Relaxed structures from a DFT study of these cases:
- the etch reaction AlF3(s) + 2 NMe3(g) → AlF3(NMe3)2(g) of bulk AlF3 (R-3c)
- the vacancy left by removing a top Al atom (originally bonded to 5 F) and 3 F on α-AlF3(01-12) at its fivefold site
- the reaction Al* + 3 F* + 2 NMe3(g) → Al vacancy + AlF3(NMe3)2(g) at a top Al atom (originally bonded to 5 F) on α-AlF3(01-12) at its fivefold site
- a top Al atom (originally bonded to 5 F) carrying 1 NMe3 on α-AlF3(01-12) at its fivefold site
- a top Al atom (originally bonded to 5 F) carrying 2 NMe3 on α-AlF3(01-12) at its fivefold site
- the reaction Al(NMe3)* + NMe3(g) → Al(NMe3)2* at a top Al atom (originally bonded to 5 F) on α-AlF3(01-12) at its fivefold site
- the reaction Al(NMe3)2* + 3 F* → Al vacancy + AlF3(NMe3)2(g) at a top Al atom (originally bonded to 5 F) on α-AlF3(01-12) at its fivefold site
- the reaction Al* + 3 F* → Al vacancy + AlF3(g) at a top Al atom (originally bonded to 5 F) on α-AlF3(01-12) at its fivefold site

They can include metastable forms and reference structures, such as a clean host or a free molecule. Learned potentials proposed many of the starting structures, and made any amorphous part.

A slab (Al48C6F144H18N2), relaxed in r2SCAN+rVV10 with the first 56 atoms held:
218
Lattice="13.872 0 0 0.5614 13.8607 0 0 0 30" pbc="T T F"
F 6.68 0.451 6
F 13.616 0.451 6.001
F 3.353 3.916 6
F 10.285 3.914 6.001
F 6.958 7.379 6.001
F 13.898 7.383 6
F 3.633 10.847 6
F 10.57 10.849 6
F 1.965 0.369 7.363
F 8.901 0.369 7.363
F 3.991 1.794 7.396
F 10.927 1.794 7.397
F 5.574 3.834 7.363
F 12.509 3.834 7.362
F 0.663 5.26 7.395
F 7.6 5.259 7.396
F 2.246 7.3 7.363
F 9.181 7.299 7.362
F 4.272 8.725 7.396
F 11.207 8.725 7.395
F 5.854 10.765 7.363
F 12.791 10.765 7.363
F 0.944 12.19 7.396
F 7.88 12.19 7.396
Al 0.153 0.141 7.579
Al 7.089 0.141 7.579
Al 3.762 3.606 7.579
Al 10.697 3.606 7.58
Al 0.434 7.072 7.579
Al 7.37 7.071 7.579
Al 4.042 10.536 7.579
Al 10.978 10.537 7.579
Al 3.605 0.18 7.966
Al 10.541 0.18 7.967
Al 0.277 3.646 7.966
Al 7.214 3.645 7.967
Al 3.886 7.111 7.966
Al 10.822 7.111 7.965
Al 0.559 10.576 7.966
Al 7.494 10.576 7.966
F 6.93 1.913 8.076
F 13.866 1.913 8.076
F 2.002 3.298 8.083
F 8.938 3.297 8.086
F 3.603 5.378 8.076
F 10.539 5.378 8.075
F 5.611 6.763 8.085
F 12.546 6.763 8.082
F 7.211 8.843 8.075
F 14.147 8.843 8.077
F 2.283 10.227 8.084
F 9.219 10.228 8.083
F 3.883 12.308 8.076
F 10.819 12.308 8.077
F 5.891 13.693 8.084
F 12.827 13.693 8.084
F 11.119 3.31 9.386
F 0.79 6.8 9.43
F 7.745 6.81 9.418
F 4.411 10.272 9.414
F 11.342 10.269 9.421
F 1.098 13.757 9.43
F 8.03 13.762 9.431
F 4.111 3.375 9.455
F 3.29 0.617 9.61
F 10.243 0.648 9.61
F 6.982 4.051 9.632
F 13.81 4.054 9.629
F 10.528 7.402 9.643
F 3.562 7.52 9.615
F 7.168 10.997 9.605
F 14.118 11.012 9.611
F 11.505 12.401 10.806
F 5.464 0.62 10.877
F 12.403 0.623 10.852
F 0.65 2.043 10.94
F 2.107 4.072 10.937
F 5.724 7.543 10.859
F 12.641 7.477 10.941
F 0.93 8.949 10.866
F 7.865 8.947 10.875
F 2.395 11.01 10.867
F 9.331 11.005 10.888
F 4.552 12.427 10.857
F 7.648 2.026 10.959
F 9.144 4.048 10.992
F 4.266 5.485 10.957
Al 10.859 3.649 11.054
F 11.174 5.387 11.087
Al 0.542 7.22 11.144
Al 7.469 7.217 11.134
Al 4.146 10.692 11.126
Al 0.272 0.279 11.151
Al 7.217 0.272 11.172
Al 3.876 3.747 11.212
Al 11.083 10.674 11.168
Al 10.696 0.242 11.327
Al 3.754 0.292 11.34
Al 7.616 10.68 11.336
Al 0.4 3.767 11.368
Al 7.37 3.751 11.394
Al 4.014 7.233 11.352
Al 10.926 7.187 11.428
Al 0.683 10.682 11.352
F 10.643 8.953 11.507
F 3.475 2.042 11.614
F 5.614 3.382 11.574
F 7.093 5.515 11.576
F 14.028 5.514 11.63
F 2.259 6.895 11.61
F 9.17 6.876 11.625
F 3.742 8.998 11.594
F 12.812 10.338 11.589
F 5.852 10.354 11.591
F 7.359 12.431 11.578
F 14.305 12.449 11.617
F 2.549 13.829 11.61
F 9.515 13.795 11.578
F 10.46 2.044 11.662
F 12.504 3.436 11.692
F 6.926 0.645 12.889
F 13.833 0.758 12.893
F 7.161 7.659 12.885
F 14.127 7.689 12.876
F 3.842 11.191 12.857
F 10.838 11.182 12.885
F 3.504 4.153 12.961
F 7.948 10.399 13.046
F 11.735 13.742 12.985
F 4.131 0.019 13.057
F 7.912 3.653 13.1
F 11.235 6.81 13.148
F 4.442 7.036 13.057
F 1.097 10.403 13.065
F 0.693 3.561 13.16
F 11.559 9.069 13.729
F 5.76 4.489 13.772
F 9.122 0.693 14.221
F 4.3 2.205 14.334
F 2.415 7.655 14.329
F 2.14 0.661 14.437
F 11.31 1.992 14.394
F 9.312 7.836 14.41
F 4.564 9.17 14.404
F 6 11.144 14.417
F 1.243 12.56 14.356
F 8.183 12.571 14.365
Al 0.386 0.426 14.533
F 0.984 5.667 14.514
Al 0.688 7.427 14.522
Al 7.591 7.469 14.548
Al 4.267 10.906 14.505
F 12.991 10.991 14.461
Al 7.385 0.46 14.611
Al 4.22 3.977 14.623
Al 11.245 10.668 14.594
Al 10.86 0.386 14.735
F 6.928 2.179 14.734
F 7.815 5.727 14.677
Al 7.139 3.955 14.804
Al 3.934 0.477 14.877
Al 0.791 3.858 14.929
Al 4.159 7.433 14.878
Al 11.157 7.733 14.872
F 9.513 10.513 14.948
Al 0.859 10.842 14.924
Al 7.767 10.884 14.868
F 5.686 0.096 15.083
F 0.353 2.092 15.149
F 3.851 5.659 15.058
F 5.94 7.149 15.135
F 12.919 7.206 15.072
F 2.66 10.55 15.097
F 11.121 12.435 15.086
F 12.674 0.068 15.202
F 0.621 9.045 15.2
F 7.381 9.099 15.163
F 4.127 12.534 15.151
F 2.492 3.645 15.28
F 5.496 3.885 15.917
F 11.353 9.321 15.918
F 10.698 6.603 16.013
F 8.228 3.736 16.071
F 13.655 4.279 16.169
F 7.927 0.544 16.356
H 10.42 3.425 16.384
F 10.367 0.658 16.451
F 3.675 0.921 16.477
F 3.797 7.833 16.462
F 0.639 11.325 16.507
F 7.519 11.294 16.479
H 11.746 2.405 16.98
C 10.997 3.137 17.256
H 6.086 1.93 17.377
H 6.815 13.447 17.576
Al 9.061 0.887 17.694
H 11.492 4.016 17.669
H 8.727 4.16 18.029
N 10.083 2.568 18.308
C 6.334 2.031 18.429
H 6.757 3.016 18.605
C 7.183 13.514 18.592
F 10.17 13.503 18.658
N 7.3 0.972 18.817
C 9.318 3.733 18.833
H 7.888 12.706 18.772
H 11.556 1.23 19.043
H 5.413 1.918 19.008
H 10.028 4.48 19.194
H 6.338 13.439 19.281
C 10.961 2.065 19.406
H 11.618 2.876 19.729
H 8.682 3.434 19.66
H 10.356 1.725 20.244
C 7.561 1.039 20.274
H 8.241 0.236 20.547
H 7.996 1.996 20.549
H 6.619 0.924 20.817

A slab (Al48C6F144H18N2), relaxed in r2SCAN+rVV10 with the first 56 atoms held:
218
Lattice="13.872 0 0 0.5614 13.8607 0 0 0 30" pbc="T T F"
F 6.68 0.451 6
F 13.616 0.451 6.001
F 3.353 3.916 6
F 10.285 3.914 6.001
F 6.958 7.379 6.001
F 13.898 7.383 6
F 3.633 10.847 6
F 10.57 10.849 6
F 1.965 0.369 7.363
F 8.901 0.369 7.363
F 3.991 1.794 7.396
F 10.927 1.794 7.397
F 5.574 3.834 7.363
F 12.509 3.834 7.362
F 0.663 5.26 7.395
F 7.6 5.259 7.396
F 2.246 7.3 7.363
F 9.181 7.299 7.362
F 4.272 8.725 7.396
F 11.207 8.725 7.395
F 5.854 10.765 7.363
F 12.791 10.765 7.363
F 0.944 12.19 7.396
F 7.88 12.19 7.396
Al 0.153 0.141 7.579
Al 7.089 0.141 7.579
Al 3.762 3.606 7.579
Al 10.697 3.606 7.58
Al 0.434 7.072 7.579
Al 7.37 7.071 7.579
Al 4.042 10.536 7.579
Al 10.978 10.537 7.579
Al 3.605 0.18 7.966
Al 10.541 0.18 7.967
Al 0.277 3.646 7.966
Al 7.214 3.645 7.967
Al 3.886 7.111 7.966
Al 10.822 7.111 7.965
Al 0.559 10.576 7.966
Al 7.494 10.576 7.966
F 6.93 1.913 8.076
F 13.866 1.913 8.076
F 2.002 3.298 8.083
F 8.938 3.297 8.086
F 3.603 5.378 8.076
F 10.539 5.378 8.075
F 5.611 6.763 8.085
F 12.546 6.763 8.082
F 7.211 8.843 8.075
F 14.147 8.843 8.077
F 2.283 10.227 8.084
F 9.219 10.228 8.083
F 3.883 12.308 8.076
F 10.819 12.308 8.077
F 5.891 13.693 8.084
F 12.827 13.693 8.084
F 11.108 3.318 9.382
F 4.121 3.371 9.447
F 7.754 6.819 9.418
F 11.343 10.244 9.427
F 4.419 10.279 9.418
F 1.092 13.74 9.417
F 8.032 13.761 9.428
F 0.768 6.832 9.473
F 3.285 0.617 9.607
F 10.226 0.636 9.603
F 6.991 4.048 9.634
F 13.792 4.057 9.615
F 3.574 7.523 9.615
F 10.528 7.467 9.634
F 7.181 10.978 9.615
F 14.101 10.987 9.616
F 12.387 0.616 10.838
F 11.486 12.392 10.841
F 5.462 0.618 10.859
F 0.637 2.026 10.871
F 2.109 4.064 10.893
F 4.285 5.484 10.942
F 5.731 7.554 10.854
F 7.879 8.948 10.911
F 0.915 8.951 10.944
F 2.391 11.013 10.859
F 9.342 10.973 10.89
F 4.556 12.428 10.856
F 7.649 2.025 10.974
F 9.142 4.062 11.006
F 12.642 7.481 10.969
Al 0.269 0.28 11.137
Al 10.856 3.652 11.053
F 11.17 5.401 11.093
Al 7.461 7.216 11.135
Al 4.145 10.694 11.133
Al 11.089 10.662 11.144
Al 7.207 0.272 11.165
Al 3.871 3.755 11.206
Al 3.749 0.296 11.337
Al 10.682 0.258 11.312
Al 0.406 3.748 11.339
Al 0.552 7.208 11.254
Al 7.362 3.753 11.403
Al 4.015 7.231 11.361
Al 10.931 7.196 11.371
Al 0.685 10.687 11.36
Al 7.615 10.676 11.361
F 3.475 2.046 11.606
F 10.432 2.045 11.627
F 5.612 3.381 11.573
F 7.096 5.519 11.573
F 14.013 5.479 11.62
F 2.279 6.872 11.609
F 9.183 6.887 11.604
F 3.747 9.003 11.588
F 10.704 8.956 11.641
F 5.861 10.359 11.619
F 12.794 10.36 11.624
F 7.371 12.423 11.572
F 14.288 12.458 11.592
F 2.545 13.826 11.599
F 9.506 13.787 11.573
F 12.493 3.424 11.668
F 6.898 0.614 12.88
F 13.824 0.757 12.874
F 3.482 4.168 12.945
F 7.174 7.644 12.89
F 10.767 11.109 12.898
F 3.829 11.213 12.854
F 4.143 0.033 13.048
F 4.465 7.033 13.049
F 14.154 7.615 12.978
F 11.697 13.798 12.983
F 0.722 3.399 13.07
F 7.897 3.676 13.111
F 11.232 6.906 13.115
F 8.007 10.441 13.091
F 1.07 10.502 13.075
F 5.726 4.505 13.766
F 9.073 0.809 14.17
F 11.257 2.197 14.226
F 1.031 5.559 14.192
F 4.254 2.233 14.347
F 2.432 7.731 14.278
F 4.559 9.2 14.341
F 2.133 0.647 14.374
F 9.301 7.68 14.38
F 5.992 11.145 14.422
F 12.885 11.12 14.425
F 8.196 12.599 14.419
Al 0.373 0.476 14.53
Al 4.233 10.91 14.509
F 1.16 12.6 14.466
Al 7.348 0.496 14.606
Al 4.167 4.018 14.625
Al 7.546 7.445 14.563
Al 11.16 10.981 14.573
Al 10.826 0.624 14.674
F 6.82 2.189 14.668
Al 0.766 3.91 14.801
Al 7.081 3.944 14.812
F 7.766 5.7 14.769
Al 0.74 7.305 14.785
Al 11.1 7.425 14.825
F 11.388 9.18 14.763
Al 3.906 0.493 14.865
Al 4.095 7.479 14.881
Al 0.803 10.816 14.926
Al 7.735 10.915 14.919
F 12.797 7.054 14.984
F 5.661 0.1 15.088
F 12.596 0.239 15.145
F 3.838 5.699 15.074
F 5.916 7.191 15.123
F 0.444 9.084 15.054
F 2.617 10.57 15.107
F 4.112 12.541 15.139
F 11.04 12.656 15.091
F 0.414 2.108 15.182
F 7.476 9.098 15.165
F 9.548 10.645 15.173
F 2.453 3.684 15.276
F 13.334 4.31 15.734
F 5.482 3.915 15.913
F 8.217 3.608 16.029
F 10.59 6.686 16.218
F 7.915 0.638 16.329
H 10.482 3.631 16.321
F 10.337 0.958 16.364
F 1.1 6.871 16.356
F 3.63 0.919 16.467
F 3.903 7.974 16.461
F 0.487 11.254 16.508
F 7.438 11.301 16.523
H 11.778 2.633 17.007
C 11.019 3.374 17.226
H 5.995 2.025 17.339
Al 9.04 1.161 17.63
H 11.499 4.267 17.628
H 6.846 13.581 17.612
H 8.738 4.443 17.881
N 10.06 2.843 18.258
C 6.284 2.202 18.371
H 6.685 3.209 18.464
C 7.229 13.705 18.617
F 10.202 13.783 18.574
C 9.284 4.028 18.72
N 7.299 1.197 18.777
H 7.966 12.933 18.824
H 5.393 2.101 18.996
H 11.501 1.525 19.085
H 9.984 4.774 19.102
H 6.397 13.629 19.322
C 10.897 2.372 19.402
H 8.6 3.754 19.518
H 11.545 3.191 19.722
C 7.582 1.331 20.227
H 10.263 2.061 20.229
H 8.312 0.578 20.515
H 7.961 2.321 20.459
H 6.658 1.179 20.791

A slab (Al48C6F144H18N2), relaxed in r2SCAN+rVV10 with the first 56 atoms held:
218
Lattice="13.872 0 0 0.5614 13.8607 0 0 0 30" pbc="T T F"
F 6.68 0.451 6
F 13.616 0.451 6.001
F 3.353 3.916 6
F 10.285 3.914 6.001
F 6.958 7.379 6.001
F 13.898 7.383 6
F 3.633 10.847 6
F 10.57 10.849 6
F 1.965 0.369 7.363
F 8.901 0.369 7.363
F 3.991 1.794 7.396
F 10.927 1.794 7.397
F 5.574 3.834 7.363
F 12.509 3.834 7.362
F 0.663 5.26 7.395
F 7.6 5.259 7.396
F 2.246 7.3 7.363
F 9.181 7.299 7.362
F 4.272 8.725 7.396
F 11.207 8.725 7.395
F 5.854 10.765 7.363
F 12.791 10.765 7.363
F 0.944 12.19 7.396
F 7.88 12.19 7.396
Al 0.153 0.141 7.579
Al 7.089 0.141 7.579
Al 3.762 3.606 7.579
Al 10.697 3.606 7.58
Al 0.434 7.072 7.579
Al 7.37 7.071 7.579
Al 4.042 10.536 7.579
Al 10.978 10.537 7.579
Al 3.605 0.18 7.966
Al 10.541 0.18 7.967
Al 0.277 3.646 7.966
Al 7.214 3.645 7.967
Al 3.886 7.111 7.966
Al 10.822 7.111 7.965
Al 0.559 10.576 7.966
Al 7.494 10.576 7.966
F 6.93 1.913 8.076
F 13.866 1.913 8.076
F 2.002 3.298 8.083
F 8.938 3.297 8.086
F 3.603 5.378 8.076
F 10.539 5.378 8.075
F 5.611 6.763 8.085
F 12.546 6.763 8.082
F 7.211 8.843 8.075
F 14.147 8.843 8.077
F 2.283 10.227 8.084
F 9.219 10.228 8.083
F 3.883 12.308 8.076
F 10.819 12.308 8.077
F 5.891 13.693 8.084
F 12.827 13.693 8.084
F 11.066 3.355 9.448
F 0.821 6.804 9.418
F 7.754 6.8 9.412
F 4.423 10.264 9.419
F 11.363 10.258 9.422
F 1.103 13.739 9.427
F 8.019 13.733 9.435
F 4.096 3.376 9.502
F 3.306 0.598 9.622
F 10.229 0.599 9.608
F 6.841 4.077 9.595
F 13.887 4.089 9.614
F 3.57 7.508 9.622
F 10.484 7.588 9.591
F 7.182 10.991 9.616
F 14.115 11.003 9.615
F 9.043 4.075 10.754
F 11.239 5.52 10.782
F 5.467 0.582 10.913
F 12.409 0.594 10.86
F 0.677 2.024 10.924
F 7.604 2.005 10.888
F 5.736 7.523 10.857
F 12.679 7.556 10.855
F 7.885 8.942 10.871
F 0.955 8.953 10.876
F 2.411 10.997 10.878
F 9.356 10.97 10.889
F 4.563 12.401 10.875
F 11.497 12.394 10.879
F 4.262 5.472 10.994
Al 0.278 0.28 11.143
F 2.12 4.06 11.052
Al 0.553 7.214 11.121
Al 7.488 7.202 11.116
Al 4.167 10.672 11.131
Al 11.107 10.663 11.131
Al 7.224 0.264 11.174
Al 10.78 3.784 11.248
Al 10.689 0.296 11.328
Al 3.891 3.73 11.287
Al 0.375 3.758 11.346
Al 7.378 3.751 11.277
Al 10.956 7.189 11.281
Al 0.7 10.68 11.344
Al 7.635 10.667 11.346
Al 3.754 0.269 11.362
Al 4.024 7.213 11.359
F 10.419 2.028 11.622
F 12.533 3.425 11.58
F 7.108 5.514 11.602
F 14.024 5.53 11.622
F 2.263 6.906 11.628
F 9.209 6.899 11.599
F 3.77 8.98 11.6
F 10.733 8.955 11.626
F 5.881 10.338 11.618
F 12.822 10.346 11.619
F 7.389 12.411 11.613
F 14.323 12.436 11.623
F 2.552 13.808 11.614
F 9.509 13.78 11.593
F 3.504 2.014 11.653
F 5.644 3.417 11.655
F 10.477 4.343 12.827
F 6.95 0.658 12.911
F 13.843 0.727 12.9
F 7.167 7.691 12.853
F 14.103 7.688 12.865
F 3.846 11.136 12.87
F 10.796 11.062 12.902
F 7.916 3.534 12.974
F 11.38 6.946 13.033
F 11.717 13.779 13.011
F 0.617 3.515 13.138
F 3.635 4.108 13.061
F 4.446 7.013 13.072
F 1.075 10.385 13.076
F 8.039 10.385 13.074
F 4.673 13.813 13.081
F 9.13 0.74 14.238
F 5.825 4.318 14.297
F 9.364 7.697 14.309
F 4.247 2.103 14.38
F 2.401 7.64 14.39
F 4.582 9.106 14.43
F 12.928 11.002 14.436
F 6.022 11.059 14.392
F 1.202 12.511 14.406
F 8.223 12.538 14.389
Al 0.369 0.393 14.542
F 2.116 0.586 14.494
F 11.365 2.074 14.452
F 0.974 5.623 14.477
F 7.941 5.678 14.458
Al 0.679 7.358 14.493
Al 7.608 7.408 14.484
Al 4.271 10.83 14.511
Al 7.398 0.438 14.626
Al 7.475 3.896 14.631
Al 11.188 10.88 14.561
Al 10.87 0.499 14.738
Al 11.114 7.338 14.726
F 7.033 2.178 14.841
Al 4.112 3.856 14.848
F 11.447 9.091 14.773
Al 3.927 0.407 14.91
Al 0.65 3.813 14.877
Al 4.172 7.353 14.896
Al 0.844 10.782 14.904
Al 7.77 10.851 14.883
F 12.885 7.041 15.033
F 5.709 0.068 15.082
F 3.805 5.625 15.063
F 6.001 7.063 15.112
F 7.499 9.028 15.149
F 2.639 10.482 15.093
F 11.077 12.534 15.101
F 12.642 0.044 15.201
F 0.295 2.043 15.171
F 0.512 8.982 15.153
F 9.574 10.546 15.154
F 4.153 12.441 15.163
F 2.321 3.589 15.252
F 13.408 4.286 16.003
F 8.341 3.829 16.058
F 10.644 6.535 16.091
F 7.951 0.447 16.37
F 4.695 3.623 16.413
F 3.671 0.728 16.536
F 10.366 0.711 16.467
H 10.524 3.407 16.501
F 3.888 7.796 16.484
F 0.543 11.185 16.498
F 7.466 11.227 16.489
H 11.793 2.353 17.148
H 6.106 1.936 17.332
C 11.043 3.093 17.399
H 6.764 13.449 17.551
Al 9.05 0.855 17.718
H 11.532 3.955 17.855
H 8.739 4.133 18.069
C 6.323 2.014 18.393
N 10.068 2.526 18.397
H 6.737 2.998 18.601
F 10.165 13.444 18.643
C 7.145 13.494 18.563
H 7.842 12.677 18.727
N 7.275 0.945 18.803
H 5.379 1.896 18.93
C 9.291 3.695 18.893
H 11.497 1.173 19.187
H 9.991 4.434 19.29
H 6.304 13.419 19.256
C 10.886 2.004 19.532
H 8.615 3.4 19.688
H 11.528 2.808 19.9
C 7.503 1.004 20.265
H 10.239 1.655 20.333
H 8.163 0.188 20.553
H 7.947 1.952 20.556
H 6.548 0.903 20.786

A slab (Al48C6F144H18N2), relaxed in r2SCAN+rVV10 with the first 56 atoms held:
218
Lattice="13.872 0 0 0.5614 13.8607 0 0 0 30" pbc="T T F"
F 6.68 0.451 6
F 13.616 0.451 6.001
F 3.353 3.916 6
F 10.285 3.914 6.001
F 6.958 7.379 6.001
F 13.898 7.383 6
F 3.633 10.847 6
F 10.57 10.849 6
F 1.965 0.369 7.363
F 8.901 0.369 7.363
F 3.991 1.794 7.396
F 10.927 1.794 7.397
F 5.574 3.834 7.363
F 12.509 3.834 7.362
F 0.663 5.26 7.395
F 7.6 5.259 7.396
F 2.246 7.3 7.363
F 9.181 7.299 7.362
F 4.272 8.725 7.396
F 11.207 8.725 7.395
F 5.854 10.765 7.363
F 12.791 10.765 7.363
F 0.944 12.19 7.396
F 7.88 12.19 7.396
Al 0.153 0.141 7.579
Al 7.089 0.141 7.579
Al 3.762 3.606 7.579
Al 10.697 3.606 7.58
Al 0.434 7.072 7.579
Al 7.37 7.071 7.579
Al 4.042 10.536 7.579
Al 10.978 10.537 7.579
Al 3.605 0.18 7.966
Al 10.541 0.18 7.967
Al 0.277 3.646 7.966
Al 7.214 3.645 7.967
Al 3.886 7.111 7.966
Al 10.822 7.111 7.965
Al 0.559 10.576 7.966
Al 7.494 10.576 7.966
F 6.93 1.913 8.076
F 13.866 1.913 8.076
F 2.002 3.298 8.083
F 8.938 3.297 8.086
F 3.603 5.378 8.076
F 10.539 5.378 8.075
F 5.611 6.763 8.085
F 12.546 6.763 8.082
F 7.211 8.843 8.075
F 14.147 8.843 8.077
F 2.283 10.227 8.084
F 9.219 10.228 8.083
F 3.883 12.308 8.076
F 10.819 12.308 8.077
F 5.891 13.693 8.084
F 12.827 13.693 8.084
F 11.062 3.342 9.433
F 0.825 6.797 9.413
F 7.736 6.815 9.435
F 4.426 10.265 9.414
F 1.102 13.735 9.421
F 8.036 13.719 9.418
F 4.094 3.369 9.501
F 11.332 10.308 9.497
F 3.3 0.602 9.619
F 10.207 0.573 9.609
F 6.831 4.086 9.587
F 13.886 4.093 9.61
F 3.577 7.507 9.622
F 10.479 7.606 9.58
F 7.221 11.006 9.622
F 14.125 10.998 9.618
F 11.223 5.5 10.742
F 7.605 2.007 10.815
F 9.037 4.084 10.756
F 12.683 7.544 10.826
F 5.467 0.595 10.877
F 12.398 0.591 10.858
F 0.673 2.02 10.902
F 5.737 7.522 10.901
F 0.967 8.941 10.873
F 7.888 8.949 10.894
F 2.417 11.001 10.868
F 4.562 12.405 10.866
F 4.263 5.465 10.981
F 9.371 10.99 11.004
F 11.491 12.417 11.014
Al 0.279 0.272 11.132
Al 7.215 0.279 11.126
F 2.123 4.052 11.07
Al 0.553 7.211 11.117
Al 4.165 10.669 11.128
Al 10.776 3.79 11.216
Al 7.491 7.208 11.172
Al 10.957 7.185 11.244
Al 10.674 0.312 11.316
Al 3.898 3.727 11.284
Al 7.37 3.748 11.258
Al 0.373 3.754 11.332
Al 11.117 10.66 11.282
Al 3.757 0.266 11.355
Al 4.02 7.209 11.358
Al 0.713 10.669 11.354
Al 7.636 10.677 11.362
F 10.398 2.042 11.58
F 5.65 3.397 11.646
F 12.524 3.415 11.558
F 7.103 5.491 11.602
F 14.017 5.522 11.613
F 2.256 6.893 11.621
F 9.222 6.872 11.579
F 3.765 8.978 11.596
F 12.852 10.325 11.63
F 5.877 10.355 11.596
F 14.331 12.434 11.622
F 7.384 12.452 11.62
F 2.558 13.809 11.614
F 9.488 13.831 11.638
F 3.508 2.01 11.656
F 10.746 8.922 11.672
F 10.477 4.245 12.839
F 13.831 0.732 12.872
F 6.92 0.793 12.876
F 11.426 6.754 12.932
F 7.219 7.674 12.908
F 14.095 7.668 12.87
F 3.86 11.13 12.867
F 7.894 3.377 12.955
F 11.117 0.156 13.062
F 0.582 3.499 13.115
F 3.698 4.106 13.062
F 4.392 6.988 13.069
F 1.128 10.364 13.069
F 7.969 10.42 13.077
F 10.917 11.043 13.064
F 4.747 13.808 13.065
F 7.92 5.6 14.105
F 9.409 7.655 14.229
F 2.141 0.643 14.34
F 4.282 2.085 14.34
F 11.497 8.922 14.43
F 4.565 9.075 14.432
F 13.01 11.039 14.39
F 1.29 12.514 14.387
F 8.087 12.564 14.422
Al 0.42 0.372 14.498
Al 7.322 0.447 14.511
F 9.073 0.553 14.492
F 5.902 4.152 14.479
F 0.967 5.606 14.473
Al 0.656 7.343 14.503
F 2.388 7.607 14.464
Al 4.262 10.809 14.514
F 5.999 11.043 14.46
Al 7.615 3.915 14.598
Al 11.113 7.234 14.564
Al 7.654 7.329 14.6
Al 10.878 0.306 14.798
Al 3.894 0.411 14.891
Al 0.615 3.797 14.853
Al 4.087 3.808 14.859
Al 4.181 7.319 14.891
Al 11.295 10.729 14.869
Al 0.842 10.779 14.91
Al 7.767 10.795 14.898
F 12.844 6.949 15.033
F 5.97 6.966 15.031
F 9.523 10.486 15.032
F 12.662 0.008 15.072
F 0.265 2.013 15.134
F 7.381 2.174 15.099
F 3.827 5.574 15.068
F 7.452 9.008 15.108
F 2.647 10.451 15.093
F 4.146 12.459 15.111
F 5.731 0.213 15.178
F 2.283 3.549 15.174
F 0.477 8.957 15.166
F 11.079 12.533 15.234
F 10.914 1.714 15.654
F 10.529 6.109 15.755
F 13.3 4.271 15.893
F 8.623 4.273 15.977
F 8.176 6.831 16.279
F 3.508 0.734 16.478
F 4.476 3.507 16.463
F 3.979 7.717 16.511
F 11.612 10.34 16.477
F 0.659 11.229 16.503
F 7.523 11.173 16.516
H 6.216 5.147 16.825
H 11.638 8.078 16.9
H 9.5 8.935 17
Al 9.268 5.715 17.19
H 6.907 3.593 17.402
C 6.539 4.573 17.689
H 12.046 6.516 17.71
C 11.584 7.495 17.816
F 10.286 4.64 17.958
H 6.516 7.126 18.077
C 9.507 8.672 18.054
N 10.159 7.346 18.241
H 5.667 4.429 18.327
N 7.588 5.331 18.429
H 8.483 8.648 18.415
H 12.118 8.091 18.56
H 10.073 9.442 18.582
C 6.874 6.54 18.922
H 8.458 3.583 19.221
H 6.011 6.229 19.516
H 7.518 7.151 19.546
C 7.969 4.481 19.587
C 10.235 7.047 19.694
H 10.743 6.096 19.831
H 7.07 4.216 20.149
H 9.244 7.002 20.131
H 8.66 5.007 20.236
H 10.792 7.842 20.196

A molecule (AlC6F3H18N2), relaxed in r2SCAN+rVV10:
30
AlC6F3H18N2
Al 0 0 0
F 1.291 -1.092 -0.1
F -1.171 -0.182 1.21
F -0.119 1.275 -1.109
N 1.125 1.212 1.272
C 1.487 0.452 2.482
C 0.331 2.394 1.654
C 2.351 1.647 0.58
H 0.576 0.13 2.981
H 2.08 1.075 3.162
H 2.065 -0.422 2.189
H 0.063 2.944 0.754
H -0.576 2.063 2.156
H 0.908 3.043 2.323
H 2.955 2.286 1.235
H 2.074 2.199 -0.316
H 2.926 0.767 0.295
N -1.125 -1.213 -1.272
C -1.291 -2.544 -0.662
C -0.429 -1.347 -2.565
C -2.449 -0.602 -1.489
H -1.881 -3.194 -1.319
H -0.309 -2.982 -0.499
H -1.798 -2.432 0.294
H -1.008 -1.982 -3.246
H -0.304 -0.359 -3.002
H 0.55 -1.79 -2.393
H -3.054 -1.227 -2.156
H -2.315 0.383 -1.93
H -2.951 -0.499 -0.528
